Relaxed structures: P-1 HfZrO4(001) [baddeleyite (001)] on Fm-3m Cs2SnCl6(100)

2 cells of HfZrO4(001) on 1 of Cs2SnCl6(100), with [110] along [011]; the film is strained by +0.5% and −1.0% in the plane and +0.2% along its normal. The learned potential PET-MAD placed the film on the substrate, for up to three pairs of terminations. DFT then relaxed up to 6 Å on each side of the interface, with the rest of the substrate held and the rest of the film rigid, and the same atoms of each slab alone.

The interface (24 Cl, 8 Cs, 16 Hf, 64 O, 4 Sn and 16 Zr atoms), relaxed in r2SCAN+rVV10:
132
Lattice="7.2744 0 0 0 7.2744 0 0 0 56" pbc="T T F"
Cl 3.633 3.631 6.625
Cs 3.63 7.272 6.82
Cl 1.907 1.899 9.107
Cl 5.361 1.898 9.103
Sn 3.636 3.632 9.091
Cl 1.911 5.366 9.107
Cl 5.363 5.363 9.1
Cl 3.64 3.636 11.544
Cs 0.003 3.636 11.683
Cs 3.639 7.272 11.741
Cl 7.272 7.273 11.849
Sn 0 0 14.305
Cl 1.734 1.734 14.305
Cl 5.541 1.734 14.305
Cl 1.734 5.541 14.305
Cl 5.541 5.541 14.305
Cl 0 0 16.757
Cs 3.637 0 16.877
Cs 0 3.637 16.877
Cl 3.637 3.637 16.997
Cl 1.904 1.904 19.449
Cl 5.371 1.904 19.449
Sn 3.637 3.637 19.449
Cl 1.904 5.371 19.449
Cl 5.371 5.371 19.449
Cl 3.64 3.636 21.905
Cs 7.271 3.63 22.025
Cs 3.644 7.267 22.062
Cl 7.243 7.252 22.154
Cl 1.755 1.69 24.57
Cl 1.749 5.57 24.609
Sn 0.01 7.271 24.607
Cl 5.569 1.712 24.663
Cl 5.567 5.564 24.701
Cs 0.147 3.609 26.86
Cl 0.126 0.063 27.215
O 2.423 1.728 28.876
O 5.898 5.2 28.912
O 2.176 5.434 29.213
O 5.717 1.884 29.269
Zr 6.052 7.096 29.659
Zr 2.441 3.467 29.829
Hf 2.323 0.008 30.016
Hf 5.928 3.631 30.169
O 0.615 3.386 30.539
O 4.262 7.037 30.491
O 0.401 0.349 30.881
O 4.036 3.986 31.059
O 2.534 1.898 31.459
O 6.17 5.582 31.452
O 2.317 6.237 31.951
O 5.966 2.582 32.056
Hf 0.684 2.174 32.365
Hf 4.315 5.841 32.359
Zr 0.459 6.036 32.742
Zr 4.079 2.412 32.784
O 4.457 0.422 33.123
O 0.849 4.052 33.107
O 0.103 0.665 33.699
O 3.732 4.33 33.731
O 2.188 2.103 34.029
O 5.83 5.743 34.024
O 5.062 2.361 34.696
O 1.425 5.999 34.696
Zr 5.511 0.37 34.986
Zr 1.873 4.007 34.986
Hf 1.635 0.615 35.416
Hf 5.272 4.252 35.416
O 3.618 0.163 35.71
O 7.255 3.8 35.71
O 7.026 0.939 36.396
O 3.389 4.576 36.396
O 1.934 2.458 36.622
O 5.572 6.096 36.622
O 5.344 3.233 37.3
O 1.707 6.871 37.3
Hf 0.054 2.786 37.599
Hf 3.691 6.423 37.599
Zr 3.454 3.031 38.031
Zr 7.091 6.668 38.031
O 3.902 1.041 38.317
O 0.265 4.678 38.317
O 6.76 1.294 39.014
O 3.123 4.931 39.014
O 1.58 2.713 39.24
O 5.217 6.35 39.24
O 4.441 2.967 39.932
O 0.804 6.604 39.932
Zr 4.89 0.975 40.223
Zr 1.253 4.612 40.223
Hf 1.014 1.22 40.653
Hf 4.651 4.857 40.653
O 2.997 0.768 40.947
O 6.634 4.405 40.947
O 6.405 1.544 41.633
O 2.768 5.181 41.633
O 1.314 3.064 41.859
O 4.951 6.701 41.859
O 1.086 0.201 42.536
O 4.723 3.838 42.536
Hf 6.708 3.391 42.836
Hf 3.07 7.028 42.836
Zr 2.833 3.636 43.268
Zr 6.47 7.274 43.268
O 3.282 1.646 43.554
O 6.919 5.283 43.554
O 6.158 1.902 44.224
O 2.52 5.539 44.224
O 0.97 3.335 44.543
O 4.607 6.972 44.543
O 3.888 3.591 45.12
O 0.251 7.229 45.12
Zr 4.248 1.6 45.499
Zr 0.611 5.238 45.499
Hf 0.391 1.82 45.884
Hf 4.028 5.457 45.884
O 2.388 1.44 46.282
O 6.025 5.077 46.282
O 5.813 2.077 46.792
O 2.175 5.714 46.792
O 4.288 0.015 47.302
O 0.651 3.653 47.302
O 0.449 0.58 47.697
O 4.086 4.217 47.697
Hf 2.379 0.347 48.194
Hf 6.016 3.984 48.194
Zr 5.934 0.51 48.479
Zr 2.296 4.147 48.479
O 2.521 2.158 49.049
O 6.158 5.795 49.049
O 5.955 2.306 49.367
O 2.318 5.943 49.367

The strained slab of P-1 HfZrO4(001) [baddeleyite (001)] alone (16 Hf, 64 O and 16 Zr atoms), relaxed in r2SCAN+rVV10:
96
Lattice="7.2744 0 0 0 7.2744 0 0 0 33.6" pbc="T T F"
O 2.383 1.695 6.563
O 6.019 5.33 6.563
O 5.805 1.854 6.898
O 2.167 5.493 6.898
Zr 2.408 3.488 7.445
Zr 6.046 7.123 7.445
Hf 2.326 0.024 7.739
Hf 5.963 3.659 7.739
O 0.618 3.431 8.226
O 4.256 7.068 8.226
O 0.418 0.362 8.628
O 4.055 3.999 8.628
O 2.528 1.943 9.134
O 6.165 5.581 9.134
O 5.957 2.583 9.658
O 2.32 6.221 9.658
Hf 0.676 2.19 10.042
Hf 4.313 5.828 10.042
Zr 4.093 2.407 10.432
Zr 0.456 6.044 10.432
O 4.458 0.42 10.801
O 0.821 4.057 10.801
O 0.093 0.675 11.384
O 3.73 4.313 11.384
O 2.183 2.105 11.703
O 5.821 5.742 11.703
O 5.06 2.363 12.371
O 1.423 6 12.371
Zr 5.509 0.371 12.662
Zr 1.872 4.008 12.662
Hf 1.633 0.616 13.092
Hf 5.27 4.253 13.092
O 3.616 0.164 13.386
O 7.254 3.801 13.386
O 7.024 0.94 14.072
O 3.387 4.577 14.072
O 1.933 2.46 14.297
O 5.57 6.097 14.297
O 5.343 3.235 14.975
O 1.705 6.872 14.975
Hf 0.052 2.787 15.275
Hf 3.69 6.424 15.275
Zr 3.452 3.033 15.706
Zr 7.089 6.67 15.706
O 3.901 1.042 15.993
O 0.264 4.679 15.993
O 6.759 1.295 16.689
O 3.121 4.933 16.689
O 1.578 2.714 16.916
O 5.215 6.351 16.916
O 4.44 2.968 17.608
O 0.802 6.605 17.608
Zr 4.888 0.976 17.899
Zr 1.251 4.613 17.899
Hf 1.012 1.221 18.329
Hf 4.65 4.858 18.329
O 2.996 0.769 18.623
O 6.633 4.406 18.623
O 6.404 1.545 19.309
O 2.766 5.182 19.309
O 1.312 3.065 19.534
O 4.949 6.702 19.534
O 1.085 0.203 20.212
O 4.722 3.84 20.212
Hf 6.706 3.392 20.512
Hf 3.069 7.029 20.512
Zr 6.468 0 20.943
Zr 2.831 3.638 20.943
O 3.28 1.647 21.23
O 6.917 5.284 21.23
O 6.156 1.903 21.899
O 2.519 5.54 21.899
O 0.968 3.336 22.218
O 4.606 6.973 22.218
O 3.887 3.593 22.795
O 0.25 7.23 22.795
Zr 4.247 1.602 23.174
Zr 0.61 5.239 23.174
Hf 0.389 1.821 23.56
Hf 4.026 5.458 23.56
O 2.386 1.441 23.957
O 6.023 5.078 23.957
O 5.811 2.078 24.468
O 2.174 5.715 24.468
O 4.286 0.017 24.977
O 0.649 3.654 24.977
O 0.447 0.581 25.372
O 4.084 4.218 25.372
Hf 2.377 0.348 25.869
Hf 6.014 3.985 25.869
Zr 5.932 0.511 26.154
Zr 2.295 4.149 26.154
O 2.519 2.159 26.724
O 6.156 5.796 26.724
O 5.953 2.307 27.042
O 2.316 5.944 27.042

The interface (24 Cl, 8 Cs, 16 Hf, 64 O, 4 Sn and 16 Zr atoms), relaxed in r2SCAN+rVV10:
132
Lattice="7.2744 0 0 0 7.2744 0 0 0 56" pbc="T T F"
Cl 3.633 3.631 6.683
Cs 3.63 7.272 6.878
Sn 3.636 3.632 9.15
Cl 1.907 1.899 9.166
Cl 5.361 1.898 9.162
Cl 1.911 5.366 9.166
Cl 5.363 5.363 9.158
Cl 3.64 3.636 11.603
Cs 0.003 3.636 11.741
Cs 3.639 7.272 11.8
Cl 7.272 7.273 11.907
Sn 0 0 14.364
Cl 1.734 1.734 14.364
Cl 5.541 1.734 14.364
Cl 1.734 5.541 14.364
Cl 5.541 5.541 14.364
Cl 0 0 16.815
Cs 3.637 0 16.936
Cs 0 3.637 16.936
Cl 3.637 3.637 17.056
Cl 1.904 1.904 19.508
Cl 5.371 1.904 19.508
Sn 3.637 3.637 19.508
Cl 1.904 5.371 19.508
Cl 5.371 5.371 19.508
Cl 3.635 3.636 21.965
Cs 3.63 0.003 22.107
Cs 0.002 3.637 22.074
Cl 0.022 0.011 22.19
Cl 5.524 5.577 24.621
Sn 7.269 7.266 24.638
Cl 1.712 1.698 24.724
Cl 5.526 1.687 24.658
Cl 1.713 5.556 24.693
Cs 7.152 3.645 26.867
Cl 7.186 7.199 27.274
O 1.536 2.026 28.838
O 4.969 5.46 28.804
O 5.217 1.844 29.138
O 1.694 5.397 29.19
Hf 1.374 0.159 29.625
Hf 4.991 3.772 29.812
Zr 5.116 7.233 29.891
Zr 1.518 3.627 30.061
O 3.177 0.184 30.415
O 6.822 3.836 30.471
O 7.034 6.886 30.802
O 3.403 3.256 31.004
O 1.256 1.611 31.379
O 4.893 5.309 31.402
O 5.143 0.999 31.873
O 1.49 4.658 31.983
Zr 3.135 1.371 32.291
Zr 6.765 5.05 32.304
Hf 6.98 1.195 32.685
Hf 3.362 4.811 32.728
O 6.593 3.163 33.053
O 2.985 6.79 33.069
O 0.069 6.585 33.636
O 3.714 2.917 33.67
O 1.591 1.469 33.957
O 5.233 5.108 33.967
O 5.988 1.241 34.616
O 2.351 4.878 34.616
Hf 5.541 3.225 34.916
Hf 1.904 6.862 34.916
Zr 2.149 2.988 35.347
Zr 5.786 6.625 35.347
O 0.159 3.436 35.634
O 3.796 7.074 35.634
O 4.049 2.657 36.331
O 0.412 6.294 36.331
O 1.831 1.114 36.557
O 5.468 4.751 36.557
O 5.722 0.338 37.249
O 2.084 3.975 37.249
Zr 3.73 0.787 37.54
Zr 0.093 4.424 37.54
Hf 0.338 0.548 37.97
Hf 3.975 4.185 37.97
O 7.16 2.531 38.264
O 3.523 6.168 38.264
O 4.299 2.302 38.95
O 0.662 5.939 38.95
O 2.181 0.847 39.175
O 5.819 4.485 39.175
O 6.594 0.62 39.853
O 2.956 4.257 39.853
Hf 6.146 2.604 40.153
Hf 2.509 6.242 40.153
Zr 2.754 2.367 40.584
Zr 6.391 6.004 40.584
O 0.764 2.816 40.871
O 4.401 6.453 40.871
O 4.654 2.036 41.567
O 1.017 5.673 41.567
O 2.436 0.493 41.794
O 6.073 4.13 41.794
O 2.689 3.354 42.486
O 6.327 6.992 42.486
Zr 4.335 0.166 42.777
Zr 0.698 3.803 42.777
Hf 4.58 3.564 43.207
Hf 0.943 7.202 43.207
O 0.491 1.911 43.501
O 4.128 5.548 43.501
O 4.882 1.683 44.156
O 1.244 5.32 44.156
O 2.771 0.211 44.481
O 6.408 3.848 44.481
O 3.49 3.63 45.042
O 7.127 7.267 45.042
Hf 6.768 1.968 45.429
Hf 3.131 5.606 45.429
Zr 3.34 1.765 45.816
Zr 6.978 5.402 45.816
O 1.339 2.115 46.229
O 4.976 5.752 46.229
O 5.209 1.522 46.72
O 1.572 5.159 46.72
O 6.734 3.531 47.247
O 3.097 7.168 47.247
O 3.295 3.008 47.633
O 6.932 6.645 47.633
Zr 1.366 3.199 48.18
Zr 5.003 6.836 48.18
Hf 5.091 3.044 48.385
Hf 1.454 6.681 48.385
O 1.259 1.367 49.004
O 4.896 5.004 49.004
O 5.084 1.279 49.308
O 1.447 4.916 49.308

The strained slab of P-1 HfZrO4(001) [baddeleyite (001)] alone (16 Hf, 64 O and 16 Zr atoms), relaxed in r2SCAN+rVV10:
96
Lattice="7.2744 0 0 0 7.2744 0 0 0 33.6" pbc="T T F"
O 1.395 1.871 6.553
O 5.03 5.501 6.553
O 5.234 1.771 6.88
O 1.594 5.414 6.879
Hf 1.385 0.115 7.479
Hf 5.024 3.746 7.479
Zr 1.474 3.583 7.687
Zr 5.11 7.214 7.688
O 3.18 0.14 8.222
O 6.818 3.777 8.223
O 3.382 3.234 8.618
O 7.019 6.87 8.618
O 1.261 1.611 9.134
O 4.899 5.249 9.134
O 5.136 1.012 9.645
O 1.499 4.65 9.645
Zr 3.135 1.383 10.043
Zr 6.772 5.02 10.043
Hf 6.981 1.177 10.438
Hf 3.345 4.814 10.438
O 6.619 3.149 10.811
O 2.982 6.786 10.811
O 3.712 2.929 11.383
O 0.074 6.566 11.383
O 1.597 1.461 11.703
O 5.234 5.098 11.703
O 5.985 1.231 12.355
O 2.348 4.868 12.355
Hf 5.537 3.215 12.655
Hf 1.9 6.853 12.655
Zr 2.146 2.978 13.086
Zr 5.783 6.615 13.086
O 0.155 3.427 13.373
O 3.792 7.064 13.373
O 4.046 2.647 14.069
O 0.408 6.284 14.069
O 1.827 1.104 14.296
O 5.464 4.741 14.296
O 5.718 0.328 14.988
O 2.081 3.965 14.988
Zr 3.726 0.777 15.279
Zr 0.089 4.414 15.279
Hf 0.334 0.538 15.709
Hf 3.971 4.175 15.709
O 7.156 2.522 16.003
O 3.519 6.159 16.003
O 4.295 2.292 16.689
O 0.658 5.929 16.689
O 2.178 0.838 16.915
O 5.815 4.475 16.915
O 6.59 0.61 17.592
O 2.953 4.248 17.592
Hf 6.142 2.595 17.892
Hf 2.505 6.232 17.892
Zr 2.751 2.357 18.323
Zr 6.388 5.994 18.323
O 0.76 2.806 18.61
O 4.397 6.443 18.61
O 4.651 2.026 19.307
O 1.013 5.664 19.307
O 2.432 0.483 19.533
O 6.069 4.12 19.533
O 2.686 3.345 20.225
O 6.323 6.982 20.225
Zr 4.331 0.156 20.516
Zr 0.694 3.793 20.516
Hf 4.576 3.555 20.946
Hf 0.939 7.192 20.946
O 0.487 1.901 21.24
O 4.124 5.538 21.24
O 4.878 1.673 21.895
O 1.241 5.31 21.895
O 2.767 0.201 22.22
O 6.404 3.838 22.22
O 3.486 3.62 22.782
O 7.123 7.257 22.782
Hf 6.764 1.959 23.168
Hf 3.127 5.596 23.168
Zr 3.337 1.755 23.555
Zr 6.974 5.393 23.555
O 1.335 2.105 23.968
O 4.972 5.742 23.968
O 5.206 1.512 24.459
O 1.568 5.149 24.459
O 6.731 3.521 24.986
O 3.094 7.158 24.986
O 3.291 2.998 25.372
O 6.929 6.635 25.372
Zr 1.362 3.189 25.919
Zr 4.999 6.826 25.919
Hf 5.087 3.034 26.125
Hf 1.45 6.671 26.125
O 1.255 1.357 26.743
O 4.892 4.995 26.743
O 5.081 1.269 27.047
O 1.443 4.907 27.047
